Relaxed crystal structures

Zr6AlGe (F4132), relaxed in r2SCAN:
{"group": "F4_132", "cell": {"a": 11.017}, "sites": [["Zr", "48g", 0.125, 0.4983, 0.7517], ["Al", "8a", 0, 0, 0], ["Ge", "8b", 0.5, 0.5, 0.5]]}

Zr6AlGe (P-4), relaxed in r2SCAN:
{"group": "P-4", "cell": {"a": 11.177, "c": 5.521}, "sites": [["Zr", "4h", 0.921, 0.3913, 0.47], ["Zr", "4h", 0.8616, 0.0288, 0.2765], ["Zr", "4h", 0.8233, 0.2843, 0.9927], ["Ge", "4h", 0.7968, 0.0431, 0.7867], ["Zr", "4h", 0.5852, 0.1043, 0.0373], ["Zr", "4h", 0.6435, 0.4733, 0.2115], ["Zr", "4h", 0.6841, 0.217, 0.5042], ["Al", "4h", 0.7044, 0.4597, 0.7046]]}

Zr6AlGe (P4/mbm), relaxed in r2SCAN:
{"group": "P4/mbm", "cell": {"a": 6.436, "c": 32.877}, "sites": [["Zr", "4g", 0.155, 0.655, 0], ["Ge", "4e", 0, 0, 0.0424], ["Zr", "8k", 0.3454, 0.8454, 0.0843], ["Ge", "4e", 0, 0, 0.1281], ["Zr", "8k", 0.1756, 0.6756, 0.1696], ["Zr", "4e", 0, 0, 0.2376], ["Al", "4f", 0, 0.5, 0.243], ["Zr", "8k", 0.2426, 0.7426, 0.3036], ["Zr", "4e", 0, 0, 0.3665], ["Al", "4f", 0, 0.5, 0.3679], ["Zr", "8k", 0.2485, 0.7485, 0.4316], ["Zr", "2b", 0, 0, 0.5], ["Zr", "2c", 0, 0.5, 0.5]]}

Zr6AlGe (P-6m2), relaxed in r2SCAN:
{"group": "P-6m2", "cell": {"a": 4.898, "c": 24.085}, "sites": [["Al", "1c", "1/3", "2/3", 0], ["Zr", "1e", "2/3", "1/3", 0], ["Ge", "2i", "2/3", "1/3", 0.1192], ["Zr", "2h", "1/3", "2/3", 0.1219], ["Zr", "2i", "2/3", "1/3", 0.2396], ["Zr", "2h", "1/3", "2/3", 0.2585], ["Al", "2h", "1/3", "2/3", 0.3791], ["Zr", "2i", "2/3", "1/3", 0.3795], ["Ge", "1f", "2/3", "1/3", 0.5], ["Zr", "1d", "1/3", "2/3", 0.5], ["Zr", "2g", 0, 0, 0.0612], ["Zr", "2g", 0, 0, 0.183], ["Zr", "2g", 0, 0, 0.3159], ["Zr", "2g", 0, 0, 0.4396]]}

Zr6AlGe (P21/m), relaxed in r2SCAN:
{"group": "P2_1/m", "cell": {"a": 7.543, "b": 16.181, "c": 5.588, "beta": 88.28}, "sites": [["Al", "4f", 0.1645, 0.0244, 0.4138], ["Zr", "4f", 0.6897, 0.04, 0.0384], ["Zr", "4f", 0.0499, 0.0918, 0.8786], ["Zr", "4f", 0.4896, 0.0931, 0.6338], ["Zr", "4f", 0.8718, 0.1458, 0.4047], ["Zr", "4f", 0.3803, 0.1461, 0.1411], ["Zr", "2e", 0.7313, 0.25, 0.9013], ["Zr", "2e", 0.2196, 0.25, 0.6303], ["Ge", "2e", 0.581, 0.25, 0.4322], ["Ge", "2e", 0.0807, 0.25, 0.116]]}

Zr6AlGe (C2/m), relaxed in r2SCAN:
{"group": "C2/m", "cell": {"a": 5.379, "b": 9.493, "c": 66.318, "beta": 89.72}, "sites": [["Ge", "4g", 0, 0.25, 0], ["Zr", "4i", 0.2492, 0, 0.0132], ["Zr", "8j", 0.2479, 0.3441, 0.0355], ["Zr", "4i", 0.2466, 0, 0.0578], ["Ge", "8j", -0.0042, 0.25, 0.071], ["Zr", "4i", 0.7452, 0, 0.0844], ["Zr", "8j", 0.7436, 0.3443, 0.1065], ["Zr", "4i", 0.743, 0, 0.129], ["Ge", "8j", -0.0081, 0.2499, 0.1419], ["Zr", "4i", 0.2421, 0, 0.1575], ["Zr", "8j", 0.2395, 0.3489, 0.1766], ["Al", "4i", 0.7324, 0, 0.2147], ["Zr", "8j", 0.7417, 0.3471, 0.2083], ["Zr", "4i", 0.3828, 0, 0.2503], ["Zr", "8j", 0.359, 0.3392, 0.2503], ["Al", "4i", 0.7052, 0, 0.2879], ["Zr", "8j", 0.7148, 0.3382, 0.289], ["Al", "4i", 0.3242, 0, 0.3272], ["Zr", "8j", 0.3158, 0.3378, 0.326], ["Zr", "4i", 0.6454, 0, 0.3646], ["Zr", "8j", 0.6704, 0.3407, 0.3652], ["Al", "4i", 0.3213, 0, 0.4038], ["Zr", "8j", 0.3187, 0.3348, 0.4038], ["Zr", "4i", 0.6413, 0, 0.443], ["Zr", "8j", 0.6658, 0.3407, 0.4423], ["Al", "4i", 0.3157, 0, 0.4804], ["Zr", "8j", 0.3069, 0.3375, 0.4816]]}

Zr6AlGe (Cm), relaxed in r2SCAN:
{"group": "Cm", "cell": {"a": 5.47, "b": 9.514, "c": 64.936, "beta": 93.07}, "sites": [["Ge", "4b", 0, 0.2499, 0], ["Zr", "2a", 0.7587, 0, 0.013], ["Zr", "4b", 0.7724, 0.3441, 0.0359], ["Zr", "2a", 0.7871, 0, 0.0585], ["Ge", "4b", 0.0456, 0.25, 0.072], ["Zr", "2a", 0.304, 0, 0.0853], ["Zr", "4b", 0.3186, 0.3439, 0.108], ["Zr", "2a", 0.3329, 0, 0.1308], ["Ge", "4b", 0.0915, 0.25, 0.1441], ["Zr", "2a", 0.85, 0, 0.1575], ["Zr", "4b", 0.8645, 0.3441, 0.1802], ["Zr", "2a", 0.8789, 0, 0.2029], ["Ge", "4b", 0.1374, 0.25, 0.2163], ["Zr", "2a", 0.396, 0, 0.2296], ["Zr", "4b", 0.4104, 0.3437, 0.2523], ["Zr", "2a", 0.4247, 0, 0.2749], ["Ge", "4b", 0.1834, 0.25, 0.2885], ["Zr", "2a", 0.9418, 0, 0.3016], ["Zr", "4b", 0.9565, 0.339, 0.3249], ["Zr", "2a", 0.9687, 0, 0.3442], ["Al", "4b", 0.2325, 0.25, 0.3659], ["Al", "2a", 0.4826, 0, 0.366], ["Zr", "2a", 0.9962, 0, 0.3874], ["Zr", "4b", 1.0088, 0.3335, 0.4071], ["Zr", "2a", 1.0215, 0, 0.427], ["Al", "4b", 0.2851, 0.25, 0.4485], ["Al", "2a", 0.5351, 0, 0.4485], ["Zr", "2a", 1.0489, 0, 0.4701], ["Zr", "4b", 1.0613, 0.3333, 0.4897], ["Zr", "2a", 0.0746, 0, 0.5105], ["Al", "4b", 0.3368, 0.25, 0.5295], ["Al", "2a", 0.5866, 0, 0.5295], ["Zr", "2a", 0.1058, 0, 0.5587], ["Zr", "4b", 0.1117, 0.3336, 0.5684], ["Zr", "2a", 0.461, 0, 0.6062], ["Zr", "4b", 0.4789, 0.3396, 0.606], ["Zr", "2a", 0.1627, 0, 0.6471], ["Zr", "4b", 0.1628, 0.3332, 0.6469], ["Zr", "2a", 0.5233, 0, 0.6875], ["Zr", "4b", 0.5224, 0.333, 0.6874], ["Zr", "2a", 0.2143, 0, 0.7282], ["Zr", "4b", 0.2143, 0.3333, 0.728], ["Zr", "2a", 0.574, 0, 0.7685], ["Zr", "4b", 0.5744, 0.3335, 0.7686], ["Zr", "2a", 0.2658, 0, 0.8092], ["Zr", "4b", 0.2669, 0.3327, 0.8092], ["Zr", "2a", 0.628, 0, 0.8497], ["Zr", "4b", 0.6265, 0.333, 0.85], ["Zr", "2a", 0.3182, 0, 0.8902], ["Zr", "4b", 0.3099, 0.3346, 0.8898], ["Al", "2a", 0.6931, 0, 0.9259], ["Zr", "4b", 0.707, 0.3472, 0.9326], ["Zr", "4b", 0.2277, 0.3484, 0.9647], ["Zr", "2a", 0.2409, 0, 0.9842]]}

Zr6AlGe (P42), relaxed in r2SCAN:
{"group": "P4_2", "cell": {"a": 11.179, "c": 5.51}, "sites": [["Zr", "4d", 0.418, 0.3955, 0.466], ["Zr", "4d", 0.3576, 0.0274, 0.2794], ["Zr", "4d", 0.3185, 0.2818, 0.9982], ["Ge", "4d", 0.2949, 0.0418, 0.7888], ["Zr", "4d", 0.0821, 0.1067, 0.0322], ["Zr", "4d", 0.1382, 0.4722, 0.2229], ["Zr", "4d", 0.1793, 0.2154, 0.5061], ["Al", "4d", 0.2034, 0.4582, 0.7141]]}

Zr6AlGe (C2), relaxed in r2SCAN:
{"group": "I2", "cell": {"a": 11.241, "b": 5.533, "c": 11.074, "beta": 88.95}, "sites": [["Zr", "4c", 0.1039, 0.234, 0.0827], ["Zr", "4c", 0.9197, 0.7809, 0.1128], ["Zr", "4c", 0.0264, 0.9939, 0.3627], ["Zr", "4c", 0.6415, 0.0328, 0.0265], ["Zr", "4c", 0.2192, 0.7713, 0.193], ["Zr", "4c", 0.8215, 0.259, 0.2155], ["Ge", "4c", 0.0388, 0.4843, 0.2954], ["Al", "4c", 0.7108, 0.54, 0.0342]]}

Zr3Al (P42/n), no spin, relaxed in r2SCAN:
{"group": "P4_2/n", "origin": 2, "cell": {"a": 11.226, "c": 5.571}, "sites": [["Zr", "8g", 0.0322, 0.5667, 0.2468], ["Zr", "8g", 0.1068, 0.2233, 0.0381], ["Zr", "8g", 0.1456, 0.6666, 0.7113], ["Al", "8g", 0.0468, 0.21, 0.5459]]}

Zr6AlGe (P-1), relaxed in r2SCAN:
{"group": "P-1", "cell": {"a": 5.482, "b": 5.472, "c": 23.511, "alpha": 90.83, "beta": 95.16, "gamma": 104.44}, "sites": [["Zr", "2i", 0.0009, 0.2338, 0.3802], ["Zr", "2i", 0.0091, 0.4787, 0.1172], ["Zr", "2i", 0.073, 0.4871, 0.2574], ["Zr", "2i", 0.0682, 0.2502, 0.5283], ["Zr", "2i", 0.1703, 0.7548, 0.005], ["Zr", "2i", 0.1521, 0.9926, 0.1715], ["Zr", "2i", 0.3074, 0.1673, 0.9245], ["Zr", "2i", 0.3938, 0.3888, 0.6529], ["Zr", "2i", 0.3881, 0.2696, 0.0663], ["Zr", "2i", 0.4562, 0.4047, 0.806], ["Zr", "2i", 0.4625, 0.1109, 0.2916], ["Zr", "2i", 0.4649, 0.878, 0.5627], ["Al", "2i", 0.0892, 0.0534, 0.7263], ["Al", "2i", 0.384, 0.5858, 0.4547], ["Ge", "2i", 0.1522, 0.7695, 0.3645], ["Ge", "2i", 0.3146, 0.865, 0.8183]]}

Zr4AlGe (I422), no spin, relaxed in r2SCAN:
{"group": "I422", "cell": {"a": 6.74, "c": 5.404}, "sites": [["Zr", "8j", 0.1538, 0.6538, 0.25], ["Al", "2a", 0, 0, 0], ["Ge", "2b", 0, 0, 0.5]]}

Zr6AlGe (P-1), no spin, relaxed in r2SCAN:
{"group": "P-1", "cell": {"a": 5.476, "b": 5.506, "c": 58.047, "alpha": 88.81, "beta": 94.99, "gamma": 103.59}, "sites": [["Zr", "2i", 0.1409, 0.7705, 0.0057], ["Zr", "2i", 0.6847, 0.8516, 0.0333], ["Zr", "2i", 0.4057, 0.3139, 0.0213], ["Zr", "2i", 0.2298, 0.9309, 0.0604], ["Zr", "2i", 0.9521, 0.4025, 0.0484], ["Zr", "2i", 0.7772, 1.0206, 0.0855], ["Zr", "2i", 0.4964, 0.4829, 0.0759], ["Zr", "2i", 0.0451, 0.5604, 0.1043], ["Zr", "2i", 0.2961, 1.1025, 0.1129], ["Zr", "2i", 0.6277, 0.7139, 0.128], ["Zr", "2i", 0.786, 0.2268, 0.1472], ["Zr", "2i", 0.1705, 0.8247, 0.1598], ["Ge", "2i", 0.3151, 0.3659, 0.1547], ["Zr", "2i", 0.6998, 0.7006, 0.1841], ["Zr", "2i", 0.0918, 0.3184, 0.198], ["Al", "2i", 0.5471, 0.1626, 0.1903], ["Zr", "2i", 0.2349, 0.8145, 0.2196], ["Zr", "2i", 0.6293, 0.4308, 0.2338], ["Ge", "2i", 0.778, 0.9688, 0.2271], ["Zr", "2i", 0.1565, 0.3068, 0.2565], ["Zr", "2i", 0.5519, 0.9255, 0.2704], ["Al", "2i", 1.0085, 0.7707, 0.2632], ["Zr", "2i", 0.6938, 0.4211, 0.2925], ["Zr", "2i", 0.0896, 1.0385, 0.3067], ["Ge", "2i", 0.2373, 0.5755, 0.2997], ["Zr", "2i", 0.615, 0.9157, 0.3291], ["Zr", "2i", 0.0109, 0.5345, 0.3431], ["Al", "2i", 0.4674, 0.3793, 0.336], ["Zr", "2i", 0.153, 1.0292, 0.3653], ["Zr", "2i", 0.549, 0.6465, 0.3795], ["Ge", "2i", 0.6967, 0.1834, 0.3725], ["Zr", "2i", 0.0744, 0.5239, 0.4019], ["Zr", "2i", 0.4699, 0.1431, 0.4159], ["Al", "2i", 0.9263, 0.9874, 0.4088], ["Zr", "2i", 0.6126, 0.6373, 0.4381], ["Zr", "2i", 0.0084, 0.255, 0.4521], ["Ge", "2i", 0.157, 0.7908, 0.4453], ["Zr", "2i", 0.5356, 0.1312, 0.4745], ["Zr", "2i", 0.9321, 0.7543, 0.4887], ["Al", "2i", 0.3867, 0.5951, 0.4818]]}
